Relaxed surfaces of TiSe5 (Cmcm)

Miller indices refer to the conventional cell with roughly a = 3.6 Å, b = 14.3 Å, c = 12.4 Å. A slab's termination, or an adsorbate's site, needn't be the most stable one. Unless it was free, the lattice is the bulk crystal's, which may come from another functional.

A (010) slab with H added as an adsorbate (HSe20Ti4, net moment 0.4 μB), relaxed in RPBE with the first 12 atoms held:
25
Lattice="7.1309 0 0 0 12.1831 0 0 0 19.5867" pbc="T T F"
Se 0 7.958 6.003
Se 3.565 7.958 6.003
Se 0 10.316 6.003
Se 3.565 10.316 6.003
Se 1.783 3.046 7.553
Se 5.348 3.046 7.553
Ti 1.783 9.137 7.557
Ti 5.348 9.137 7.557
Se 0 0.798 8.094
Se 3.565 0.798 8.094
Se 0 5.294 8.094
Se 3.565 5.294 8.094
Se 1.831 6.856 8.977
Se 5.295 6.858 8.978
Se 1.815 11.421 8.996
Se 5.32 11.424 8.994
Ti 3.565 3.041 9.533
Ti 0 3.051 9.527
Se 3.564 9.171 9.529
Se 0 9.24 9.635
H 7.125 7.855 10.263
Se 1.782 1.866 11.093
Se 5.347 1.865 11.093
Se 1.784 4.222 11.096
Se 5.348 4.221 11.097

A (010) slab with H added as an adsorbate (HSe20Ti4), relaxed in RPBE with the first 12 atoms held:
25
Lattice="7.1309 0 0 0 12.1831 0 0 0 19.5867" pbc="T T F"
Se 0 7.958 6.003
Se 3.565 7.958 6.003
Se 0 10.316 6.003
Se 3.565 10.316 6.003
Se 1.783 3.046 7.553
Se 5.348 3.046 7.553
Ti 1.783 9.137 7.557
Ti 5.348 9.137 7.557
Se 0 0.798 8.094
Se 3.565 0.798 8.094
Se 0 5.294 8.094
Se 3.565 5.294 8.094
Se 1.826 6.909 9.032
Se 5.392 6.916 9.013
Se 1.739 11.331 9.031
Se 5.305 11.374 9.002
Ti 7.075 3.085 9.406
Ti 3.615 3.022 9.516
Se 7.128 9.132 9.543
Se 3.565 9.153 9.543
Se 5.512 1.891 11.115
Se 1.777 4.034 11.145
Se 5.364 4.244 11.072
H 0.906 1.253 11.262
Se 2.252 1.755 11.7

A (010) slab with H added as an adsorbate (HSe20Ti4, net moment 1 μB), relaxed in RPBE with the first 12 atoms held:
25
Lattice="7.1309 0 0 0 12.1831 0 0 0 19.5867" pbc="T T F"
Se 0 7.958 6.003
Se 3.565 7.958 6.003
Se 0 10.316 6.003
Se 3.565 10.316 6.003
Se 1.783 3.046 7.553
Se 5.348 3.046 7.553
Ti 1.783 9.137 7.557
Ti 5.348 9.137 7.557
Se 0 0.798 8.094
Se 3.565 0.798 8.094
Se 0 5.294 8.094
Se 3.565 5.294 8.094
Se 1.779 6.893 9.011
Se 5.341 6.897 8.996
Se 1.793 11.36 9.014
Se 5.351 11.377 8.991
Ti 7.071 3.067 9.415
Ti 3.62 3.013 9.546
Se 0.001 9.148 9.541
Se 3.565 9.146 9.54
Se 5.582 1.837 11.113
Se 1.758 4.146 11.067
Se 5.358 4.186 11.135
H 1.029 1.342 11.498
Se 2.328 1.972 11.893

A (010) slab with H added as an adsorbate (HSe20Ti4), relaxed in RPBE with the first 12 atoms held:
25
Lattice="7.1309 0 0 0 12.1831 0 0 0 19.5867" pbc="T T F"
Se 0 7.958 6.003
Se 3.565 7.958 6.003
Se 0 10.316 6.003
Se 3.565 10.316 6.003
Se 1.783 3.046 7.553
Se 5.348 3.046 7.553
Ti 1.783 9.137 7.557
Ti 5.348 9.137 7.557
Se 0 0.798 8.094
Se 3.565 0.798 8.094
Se 0 5.294 8.094
Se 3.565 5.294 8.094
Se 1.775 6.807 8.978
Se 5.368 6.848 8.987
Se 5.363 11.425 8.989
Se 1.772 11.47 8.975
Ti 0.003 3.047 9.535
Ti 3.566 3.047 9.532
Se 7.095 9.131 9.574
H 2.106 9.155 9.581
Se 3.707 9.123 9.74
Se 1.785 1.867 11.091
Se 5.35 1.868 11.092
Se 1.783 4.226 11.091
Se 5.348 4.226 11.091

A (010) slab with H added as an adsorbate (HSe20Ti4, net moment 0.7 μB), relaxed in RPBE with the first 12 atoms held:
25
Lattice="7.1309 0 0 0 12.1831 0 0 0 19.5867" pbc="T T F"
Se 0 7.958 6.003
Se 3.565 7.958 6.003
Se 0 10.316 6.003
Se 3.565 10.316 6.003
Se 1.783 3.046 7.553
Se 5.348 3.046 7.553
Ti 1.783 9.137 7.557
Ti 5.348 9.137 7.557
Se 0 0.798 8.094
Se 3.565 0.798 8.094
Se 0 5.294 8.094
Se 3.565 5.294 8.094
Se 1.783 6.925 8.953
Se 5.348 6.893 8.998
Se 1.782 11.373 8.984
Se 5.348 11.38 8.996
Se 3.567 9.135 9.535
Se 7.129 9.138 9.535
Ti 0.039 3.026 9.593
Ti 3.526 3.026 9.593
Se 1.783 1.646 10.909
Se 5.348 1.844 11.105
Se 5.348 4.195 11.132
Se 1.785 4.573 11.062
H 1.786 3.857 12.368

A (010) slab with H added as an adsorbate (HSe20Ti4, net moment 0.1 μB), relaxed in RPBE with the first 12 atoms held:
25
Lattice="7.1309 0 0 0 12.1831 0 0 0 19.5867" pbc="T T F"
Se 0 7.958 6.003
Se 3.565 7.958 6.003
Se 0 10.316 6.003
Se 3.565 10.316 6.003
Se 1.783 3.046 7.553
Se 5.348 3.046 7.553
Ti 1.783 9.137 7.557
Ti 5.348 9.137 7.557
Se 0 0.798 8.094
Se 3.565 0.798 8.094
Se 0 5.294 8.094
Se 3.565 5.294 8.094
Se 1.792 11.341 8.874
Se 1.772 6.944 9.016
Se 5.341 6.886 8.998
Se 5.357 11.304 9.031
Ti 0.007 3.052 9.526
Ti 3.559 3.052 9.526
Se 3.585 9.05 9.545
Se 7.118 9.075 9.547
H 1.846 11.241 10.368
Se 5.347 1.869 11.078
Se 5.349 4.227 11.084
Se 1.786 4.281 11.061
Se 1.778 1.934 11.154

A (010) slab with H added as an adsorbate (HSe20Ti4), relaxed in RPBE with the first 12 atoms held:
25
Lattice="7.1309 0 0 0 12.1831 0 0 0 19.5867" pbc="T T F"
Se 0 7.958 6.003
Se 3.565 7.958 6.003
Se 0 10.316 6.003
Se 3.565 10.316 6.003
Se 1.783 3.046 7.553
Se 5.348 3.046 7.553
Ti 1.783 9.137 7.557
Ti 5.348 9.137 7.557
Se 0 0.798 8.094
Se 3.565 0.798 8.094
Se 0 5.294 8.094
Se 3.565 5.294 8.094
Se 1.706 6.89 9.007
Se 5.274 6.886 9.011
Se 5.475 11.392 9.009
Se 1.928 11.398 9.13
Ti 0.003 3.04 9.522
Ti 3.576 3.051 9.527
Se 0.024 9.129 9.539
Se 3.642 8.883 9.56
H 3.109 10.752 9.99
Se 1.767 1.868 11.077
Se 5.336 1.863 11.077
Se 1.805 4.23 11.074
Se 5.372 4.222 11.084
